Relaxed structures from a DFT study of N(CH3)2 adsorbed on Al-terminated θ-CuAl2(001) precovered with 13.7 O per nm²

They can include metastable forms and reference structures, such as a clean host or a free molecule. Learned potentials proposed many of the starting structures, and made any amorphous part.

A slab (Al64C2Cu24H6NO20), relaxed in rev-vdW-DF2 with the first 48 atoms held:
117
Lattice="12.0884 0 0 0 12.0884 0 0 0 25" pbc="T T F"
Al 3.979 0.957 6
Al 10.023 0.957 6
Al 0.957 2.065 6
Al 7.001 2.065 6
Al 5.088 3.979 6
Al 11.132 3.979 6
Al 2.065 5.088 6
Al 8.11 5.088 6
Al 3.979 7.001 6
Al 10.023 7.001 6
Al 0.957 8.11 6
Al 7.001 8.11 6
Al 5.088 10.023 6
Al 11.132 10.023 6
Al 2.065 11.132 6
Al 8.11 11.132 6
Cu 0 0 7.218
Cu 6.044 0 7.218
Cu 3.022 3.022 7.218
Cu 9.066 3.022 7.218
Cu 0 6.044 7.218
Cu 6.044 6.044 7.218
Cu 3.022 9.066 7.218
Cu 9.066 9.066 7.218
Al 2.065 0.957 8.435
Al 8.11 0.957 8.435
Al 5.088 2.065 8.435
Al 11.132 2.065 8.435
Al 0.957 3.979 8.435
Al 7.001 3.979 8.435
Al 3.979 5.088 8.435
Al 10.023 5.088 8.435
Al 2.065 7.001 8.435
Al 8.11 7.001 8.435
Al 5.088 8.11 8.435
Al 11.132 8.11 8.435
Al 0.957 10.023 8.435
Al 7.001 10.023 8.435
Al 3.979 11.132 8.435
Al 10.023 11.132 8.435
Cu 0 0 9.653
Cu 6.044 0 9.653
Cu 3.022 3.022 9.653
Cu 9.066 3.022 9.653
Cu 0 6.044 9.653
Cu 6.044 6.044 9.653
Cu 3.022 9.066 9.653
Cu 9.066 9.066 9.653
Al 6.726 8.311 10.549
Al 6.935 2.224 10.693
Al 2.073 5.065 10.809
Al 9.965 6.92 10.826
Al 0.896 8.203 10.838
Al 2.057 11.097 10.802
Al 9.959 0.809 10.885
Al 3.945 1.071 10.897
Al 1.016 2.088 10.903
Al 11.039 3.913 10.881
Al 4.984 4.161 10.939
Al 3.942 7.104 10.902
Al 8.051 4.894 10.983
Al 4.894 10.28 10.97
Al 8.008 10.901 10.993
Al 10.861 9.804 11.553
Cu 6.201 0.273 11.966
Cu 12.077 6.011 11.993
Cu 6.259 6.373 11.977
Cu 8.588 8.601 12.029
Cu 0.056 12.069 12.015
Cu 8.994 2.774 12.111
Cu 3.04 3.128 12.14
Cu 2.997 9.126 12.119
O 10.702 9.684 13.4
Al 4.574 5.142 13.641
Al 4.606 11.223 13.649
Al 1.658 4.426 13.728
Al 1.731 10.506 13.714
O 5.671 0.573 13.813
O 0.108 5.331 13.836
O 5.609 6.612 13.803
Al 7.729 3.908 13.914
Al 7.631 9.982 13.854
O 0.303 11.557 13.941
Al 8.72 1.177 14.085
O 5.887 3.95 14.12
Al 8.639 7.232 14.067
Al 2.746 1.654 14.232
O 2.886 5.762 14.209
Al 2.722 7.696 14.243
O 5.821 9.985 14.159
O 2.967 11.821 14.222
O 8.711 5.413 14.342
O 8.711 11.411 14.319
Al 10.653 11.277 14.449
Al 5.659 2.181 14.61
O 1.157 2.644 14.599
Al 10.581 5.352 14.637
Al 5.616 8.208 14.634
O 1.165 8.713 14.565
Al 11.46 8.657 14.673
O 10.446 1.042 14.802
O 10.408 7.2 14.821
O 7.513 2.262 14.89
Al 11.492 2.465 14.851
O 7.471 8.328 14.924
O 4.043 2.201 15.256
O 4.009 8.212 15.294
O 10.696 3.836 15.477
N 11.012 10.069 15.993
H 9.011 9.347 16.291
H 0.905 10.831 16.306
C 9.849 9.761 16.864
C 0.019 10.537 16.88
H 9.501 10.672 17.381
H 11.773 11.411 17.466
H 10.13 9.019 17.63
H 0.316 9.746 17.589

A slab (Al64C2Cu24H6NO20), relaxed in rev-vdW-DF2 with the first 48 atoms held:
117
Lattice="12.0884 0 0 0 12.0884 0 0 0 25" pbc="T T F"
Al 3.979 0.957 6
Al 10.023 0.957 6
Al 0.957 2.065 6
Al 7.001 2.065 6
Al 5.088 3.979 6
Al 11.132 3.979 6
Al 2.065 5.088 6
Al 8.11 5.088 6
Al 3.979 7.001 6
Al 10.023 7.001 6
Al 0.957 8.11 6
Al 7.001 8.11 6
Al 5.088 10.023 6
Al 11.132 10.023 6
Al 2.065 11.132 6
Al 8.11 11.132 6
Cu 0 0 7.218
Cu 6.044 0 7.218
Cu 3.022 3.022 7.218
Cu 9.066 3.022 7.218
Cu 0 6.044 7.218
Cu 6.044 6.044 7.218
Cu 3.022 9.066 7.218
Cu 9.066 9.066 7.218
Al 2.065 0.957 8.435
Al 8.11 0.957 8.435
Al 5.088 2.065 8.435
Al 11.132 2.065 8.435
Al 0.957 3.979 8.435
Al 7.001 3.979 8.435
Al 3.979 5.088 8.435
Al 10.023 5.088 8.435
Al 2.065 7.001 8.435
Al 8.11 7.001 8.435
Al 5.088 8.11 8.435
Al 11.132 8.11 8.435
Al 0.957 10.023 8.435
Al 7.001 10.023 8.435
Al 3.979 11.132 8.435
Al 10.023 11.132 8.435
Cu 0 0 9.653
Cu 6.044 0 9.653
Cu 3.022 3.022 9.653
Cu 9.066 3.022 9.653
Cu 0 6.044 9.653
Cu 6.044 6.044 9.653
Cu 3.022 9.066 9.653
Cu 9.066 9.066 9.653
Al 6.901 2.164 10.731
Al 2.092 5.215 10.679
Al 9.883 6.862 10.748
Al 6.977 8.243 10.712
Al 2.212 11.239 10.792
Al 9.98 0.864 10.861
Al 0.97 2.099 10.866
Al 11.031 3.947 10.88
Al 5.012 4.164 10.886
Al 4.027 7.142 10.885
Al 1.029 8.164 10.909
Al 11.055 9.961 10.851
Al 5.02 10.136 10.866
Al 8.021 4.841 11.012
Al 8.106 10.923 10.972
Al 3.976 1.236 11.303
Cu 6.22 0.122 11.979
Cu 11.949 6.144 11.963
Cu 6.247 6.3 11.983
Cu 0.067 12.025 11.995
Cu 9.011 2.763 12.089
Cu 2.947 3.473 12.147
Cu 9.067 8.724 12.137
Cu 3.076 9.167 12.128
O 3.772 1.825 13.105
Al 1.714 4.998 13.409
Al 4.579 5.16 13.57
Al 4.598 10.839 13.607
Al 1.62 10.274 13.733
Al 7.623 3.85 13.844
O 0.08 5.473 13.803
O 0.058 11.131 13.758
O 5.638 0.218 13.85
O 5.725 6.51 13.863
Al 7.789 9.815 13.9
Al 8.749 1.11 13.985
O 5.978 9.758 14.046
O 5.736 3.821 14.093
O 2.967 6.015 14.198
Al 8.804 7.16 14.16
Al 5.535 1.964 14.29
O 8.76 5.291 14.345
Al 2.88 7.846 14.327
O 8.74 11.341 14.256
O 2.952 11.419 14.36
Al 2.803 1.144 14.491
Al 10.573 11.21 14.631
O 7.418 2.133 14.664
Al 10.622 5.178 14.658
Al 5.779 8.08 14.704
O 1.194 8.62 14.717
O 10.428 0.931 14.869
O 1.23 1.774 14.868
Al 11.664 2.188 14.943
O 10.465 6.997 15.046
O 7.605 8.198 14.991
Al 11.533 8.409 15.022
O 10.97 3.669 15.417
O 4.188 8.254 15.391
O 10.716 9.784 15.598
N 4.206 1.739 15.746
H 3.403 3.72 15.737
H 4.979 11.913 16.298
C 3.808 2.984 16.447
C 4.632 0.751 16.771
H 4.668 3.439 16.966
H 3.018 2.776 17.189
H 5.46 1.159 17.376
H 3.798 0.507 17.45

A slab (Al64C2Cu24H6NO20), relaxed in rev-vdW-DF2 with the first 48 atoms held:
117
Lattice="12.0884 0 0 0 12.0884 0 0 0 25" pbc="T T F"
Al 3.979 0.957 6
Al 10.023 0.957 6
Al 0.957 2.065 6
Al 7.001 2.065 6
Al 5.088 3.979 6
Al 11.132 3.979 6
Al 2.065 5.088 6
Al 8.11 5.088 6
Al 3.979 7.001 6
Al 10.023 7.001 6
Al 0.957 8.11 6
Al 7.001 8.11 6
Al 5.088 10.023 6
Al 11.132 10.023 6
Al 2.065 11.132 6
Al 8.11 11.132 6
Cu 0 0 7.218
Cu 6.044 0 7.218
Cu 3.022 3.022 7.218
Cu 9.066 3.022 7.218
Cu 0 6.044 7.218
Cu 6.044 6.044 7.218
Cu 3.022 9.066 7.218
Cu 9.066 9.066 7.218
Al 2.065 0.957 8.435
Al 8.11 0.957 8.435
Al 5.088 2.065 8.435
Al 11.132 2.065 8.435
Al 0.957 3.979 8.435
Al 7.001 3.979 8.435
Al 3.979 5.088 8.435
Al 10.023 5.088 8.435
Al 2.065 7.001 8.435
Al 8.11 7.001 8.435
Al 5.088 8.11 8.435
Al 11.132 8.11 8.435
Al 0.957 10.023 8.435
Al 7.001 10.023 8.435
Al 3.979 11.132 8.435
Al 10.023 11.132 8.435
Cu 0 0 9.653
Cu 6.044 0 9.653
Cu 3.022 3.022 9.653
Cu 9.066 3.022 9.653
Cu 0 6.044 9.653
Cu 6.044 6.044 9.653
Cu 3.022 9.066 9.653
Cu 9.066 9.066 9.653
Al 6.864 8.187 10.631
Al 3.943 0.912 10.703
Al 7.008 2.073 10.85
Al 5.119 4.091 10.829
Al 2.003 11.064 10.817
Al 8.046 11.125 10.83
Al 10.036 0.933 10.857
Al 1.073 2.075 10.893
Al 11.091 3.954 10.924
Al 10.042 6.948 10.871
Al 3.966 7.099 10.887
Al 0.899 8.11 10.906
Al 4.988 10.103 10.896
Al 8.057 4.97 11.014
Al 2.047 5.077 10.968
Al 10.98 10.035 11.19
Cu 6.054 0.026 12.017
Cu 3.258 3.09 12.025
Cu 8.72 8.925 11.986
Cu 0.127 0.155 12.055
Cu 9.074 2.891 12.075
Cu 12.05 5.891 12.087
Cu 6.263 6.254 12.091
Cu 2.991 9.179 12.089
O 10.367 9.828 13.002
Al 2.093 1.289 13.649
Al 4.163 5.071 13.623
O 5.019 6.646 13.644
Al 8.324 6.967 13.625
Al 4.229 11.083 13.597
Al 7.018 10.202 13.675
Al 1.417 10.288 13.668
Al 8.387 1.155 13.779
Al 11.085 2.375 13.753
Al 7.445 3.992 13.777
O 5.393 0.341 13.898
O 3.564 2.284 13.88
O 7.738 8.61 13.865
O 0.027 11.435 13.879
Al 5.356 2.139 14.044
Al 4.3 8.238 14.028
O 5.572 3.996 14.079
O 8.307 11.441 14.11
O 0.846 2.498 14.152
Al 0.832 4.413 14.227
Al 10.286 11.32 14.219
O 2.615 11.678 14.193
O 2.487 5.26 14.291
O 0.661 8.684 14.328
Al 10.978 8.755 14.339
O 5.317 9.774 14.305
O 8.553 5.316 14.405
Al 10.553 5.601 14.429
O 10.004 7.302 14.406
O 10.103 1.04 14.476
O 7.178 2.256 14.508
O 11.058 3.932 14.622
Al 1.632 7.066 14.663
O 0.227 6.005 15.081
O 3.066 7.881 15.192
N 10.492 10.057 15.713
H 8.504 9.29 15.859
H 0.359 10.808 16.174
C 9.286 9.699 16.505
C 11.549 10.445 16.684
H 8.895 10.583 17.034
H 9.544 8.933 17.256
H 11.825 9.59 17.323
H 11.179 11.255 17.335

A slab (Al64Cu24O20), relaxed in rev-vdW-DF2 with the first 48 atoms held:
108
Lattice="12.0884 0 0 0 12.0884 0 0 0 25" pbc="T T F"
Al 3.979 0.957 6
Al 10.023 0.957 6
Al 0.957 2.065 6
Al 7.001 2.065 6
Al 5.088 3.979 6
Al 11.132 3.979 6
Al 2.065 5.088 6
Al 8.11 5.088 6
Al 3.979 7.001 6
Al 10.023 7.001 6
Al 0.957 8.11 6
Al 7.001 8.11 6
Al 5.088 10.023 6
Al 11.132 10.023 6
Al 2.065 11.132 6
Al 8.11 11.132 6
Cu 0 0 7.218
Cu 6.044 0 7.218
Cu 3.022 3.022 7.218
Cu 9.066 3.022 7.218
Cu 0 6.044 7.218
Cu 6.044 6.044 7.218
Cu 3.022 9.066 7.218
Cu 9.066 9.066 7.218
Al 2.065 0.957 8.435
Al 8.11 0.957 8.435
Al 5.088 2.065 8.435
Al 11.132 2.065 8.435
Al 0.957 3.979 8.435
Al 7.001 3.979 8.435
Al 3.979 5.088 8.435
Al 10.023 5.088 8.435
Al 2.065 7.001 8.435
Al 8.11 7.001 8.435
Al 5.088 8.11 8.435
Al 11.132 8.11 8.435
Al 0.957 10.023 8.435
Al 7.001 10.023 8.435
Al 3.979 11.132 8.435
Al 10.023 11.132 8.435
Cu 0 0 9.653
Cu 6.044 0 9.653
Cu 3.022 3.022 9.653
Cu 9.066 3.022 9.653
Cu 0 6.044 9.653
Cu 6.044 6.044 9.653
Cu 3.022 9.066 9.653
Cu 9.066 9.066 9.653
Al 6.764 8.283 10.586
Al 6.929 2.217 10.694
Al 2.044 5.058 10.816
Al 9.96 6.918 10.829
Al 2.054 11.077 10.814
Al 9.969 0.836 10.94
Al 3.933 1.057 10.881
Al 0.977 2.139 10.883
Al 11.014 3.993 10.913
Al 4.971 4.149 10.925
Al 3.92 7.098 10.899
Al 0.899 8.216 10.857
Al 4.93 10.254 10.936
Al 8.039 4.919 10.965
Al 7.99 10.928 10.961
Al 10.873 9.998 11.279
Cu 0.105 0.038 12.013
Cu 6.174 0.268 11.969
Cu 0.005 6.204 12.033
Cu 6.192 6.33 11.975
Cu 8.641 8.658 12.039
Cu 8.947 2.819 12.099
Cu 3.031 3.102 12.131
Cu 3.049 9.153 12.119
O 10.69 9.661 13.225
Al 4.532 5.099 13.629
Al 11.6 8.138 13.63
Al 4.561 11.16 13.637
Al 1.638 4.348 13.718
O 5.615 0.527 13.806
O 0.063 5.192 13.769
O 5.571 6.57 13.806
Al 1.691 10.438 13.759
Al 7.662 3.877 13.927
Al 7.604 9.916 13.877
Al 10.578 11.377 13.912
Al 8.63 1.179 14.026
Al 8.598 7.194 14.046
O 0.277 11.498 13.986
O 5.826 3.903 14.118
Al 2.706 1.586 14.241
O 2.844 5.716 14.191
Al 2.709 7.637 14.202
O 5.799 9.944 14.16
O 8.695 11.38 14.223
O 2.927 11.769 14.227
O 8.626 5.377 14.349
O 1.112 8.637 14.389
O 10.396 1.037 14.601
Al 5.6 2.134 14.612
O 1.129 2.586 14.582
Al 10.515 5.268 14.552
O 10.405 7.121 14.575
Al 5.584 8.167 14.64
Al 11.457 2.433 14.786
O 7.449 2.222 14.892
O 7.444 8.283 14.92
O 3.991 2.156 15.261
O 3.964 8.181 15.271
O 10.624 3.773 15.425
